Relaxed structures: Ca2Pd3Ag

In Ca2Pd3Ag, every Ag atom was replaced by Cu, Zn or Au. Each began in the structure of Ca2Pd3Ag, and the atoms and the lattice relaxed within its symmetry.

Ca2Pd3Ag (R-3m), relaxed in rMS-RPBEl (VASP):
{"group": "R-3m", "cell": {"a": 5.547, "c": 13.362}, "sites": [["Ag", "3a", 0, 0, 0], ["Ca", "6c", 0, 0, 0.376], ["Pd", "9d", 0, 0.5, 0.5]]}

Ca2Pd3Ag (R-3m), relaxed in r2SCAN+SOC (our DFT code):
{"group": "R-3m", "cell": {"a": 5.527, "c": 13.222}, "sites": [["Ag", "3a", 0, 0, 0], ["Ca", "6c", 0, 0, 0.3759], ["Pd", "9d", 0, 0.5, 0.5]]}

Ca2Pd3Ag (R-3m), relaxed in HSE06 (our DFT code):
{"group": "R-3m", "cell": {"a": 5.576, "c": 13.26}, "sites": [["Ag", "3a", 0, 0, 0], ["Ca", "6c", 0, 0, 0.3756], ["Pd", "9d", 0, 0.5, 0.5]]}

Ca2Pd3Cu (R-3m), relaxed in PBEsol (our DFT code):
{"group": "R-3m", "cell": {"a": 5.45, "c": 12.433}, "sites": [["Ca", "6c", 0, 0, 0.3733], ["Cu", "3a", 0, 0, 0], ["Pd", "9d", 0, 0.5, 0.5]]}

Ca2Pd3Cu (R-3m), relaxed in LDA (VASP):
{"group": "R-3m", "cell": {"a": 5.391, "c": 12.276}, "sites": [["Ca", "6c", 0, 0, 0.3735], ["Cu", "3a", 0, 0, 0], ["Pd", "9d", 0, 0.5, 0.5]]}

Ca2Pd3Cu (R-3m), relaxed in r2SCAN+SOC (our DFT code):
{"group": "R-3m", "cell": {"a": 5.504, "c": 12.485}, "sites": [["Ca", "6c", 0, 0, 0.3728], ["Cu", "3a", 0, 0, 0], ["Pd", "9d", 0, 0.5, 0.5]]}

Ca2Pd3Cu (R-3m), relaxed in HSE06 (our DFT code):
{"group": "R-3m", "cell": {"a": 5.557, "c": 12.535}, "sites": [["Ca", "6c", 0, 0, 0.3724], ["Cu", "3a", 0, 0, 0], ["Pd", "9d", 0, 0.5, 0.5]]}

Ca2Pd3Zn (R-3m), relaxed in LDA (VASP):
{"group": "R-3m", "cell": {"a": 5.483, "c": 12.152}, "sites": [["Ca", "6c", 0, 0, 0.3734], ["Pd", "9d", 0, 0.5, 0.5], ["Zn", "3a", 0, 0, 0]]}

Ca2Pd3Au (R-3m), relaxed in LDA (VASP):
{"group": "R-3m", "cell": {"a": 5.382, "c": 13.133}, "sites": [["Au", "3a", 0, 0, 0], ["Ca", "6c", 0, 0, 0.376], ["Pd", "9d", 0, 0.5, 0.5]]}

Ca2Pd3Au (R-3m), relaxed in r2SCAN+SOC (our DFT code):
{"group": "R-3m", "cell": {"a": 5.487, "c": 13.32}, "sites": [["Au", "3a", 0, 0, 0], ["Ca", "6c", 0, 0, 0.3754], ["Pd", "9d", 0, 0.5, 0.5]]}

Ca2Pd3Au (R-3m), relaxed in HSE06 (our DFT code):
{"group": "R-3m", "cell": {"a": 5.526, "c": 13.381}, "sites": [["Au", "3a", 0, 0, 0], ["Ca", "6c", 0, 0, 0.3754], ["Pd", "9d", 0, 0.5, 0.5]]}

Ca2Pd3Cu (R-3m), held on the lattice of Ca2Pd3Ag, relaxed in r2SCAN (our DFT code):
{"group": "R-3m", "cell": {"a": 5.528, "c": 13.219}, "sites": [["Ca", "6c", 0, 0, 0.375], ["Cu", "3a", 0, 0, 0], ["Pd", "9d", 0, 0.5, 0.5]]}

Ca2Pd3Cu (R-3m), held on the lattice of Ca2Pd3Ag, relaxed in PBEsol (our DFT code):
{"group": "R-3m", "cell": {"a": 5.47, "c": 13.154}, "sites": [["Ca", "6c", 0, 0, 0.3754], ["Cu", "3a", 0, 0, 0], ["Pd", "9d", 0, 0.5, 0.5]]}

Ca2Pd3Cu (R-3m), held on the lattice of Ca2Pd3Ag, relaxed in LDA (VASP):
{"group": "R-3m", "cell": {"a": 5.407, "c": 12.999}, "sites": [["Ca", "6c", 0, 0, 0.3754], ["Cu", "3a", 0, 0, 0], ["Pd", "9d", 0, 0.5, 0.5]]}

Ca2Pd3Cu (R-3m), held on the lattice of Ca2Pd3Ag, relaxed in r2SCAN+SOC (our DFT code):
{"group": "R-3m", "cell": {"a": 5.527, "c": 13.221}, "sites": [["Ca", "6c", 0, 0, 0.375], ["Cu", "3a", 0, 0, 0], ["Pd", "9d", 0, 0.5, 0.5]]}

Ca2Pd3Cu (R-3m), held on the lattice of Ca2Pd3Ag, relaxed in HSE06 (our DFT code):
{"group": "R-3m", "cell": {"a": 5.576, "c": 13.259}, "sites": [["Ca", "6c", 0, 0, 0.375], ["Cu", "3a", 0, 0, 0], ["Pd", "9d", 0, 0.5, 0.5]]}
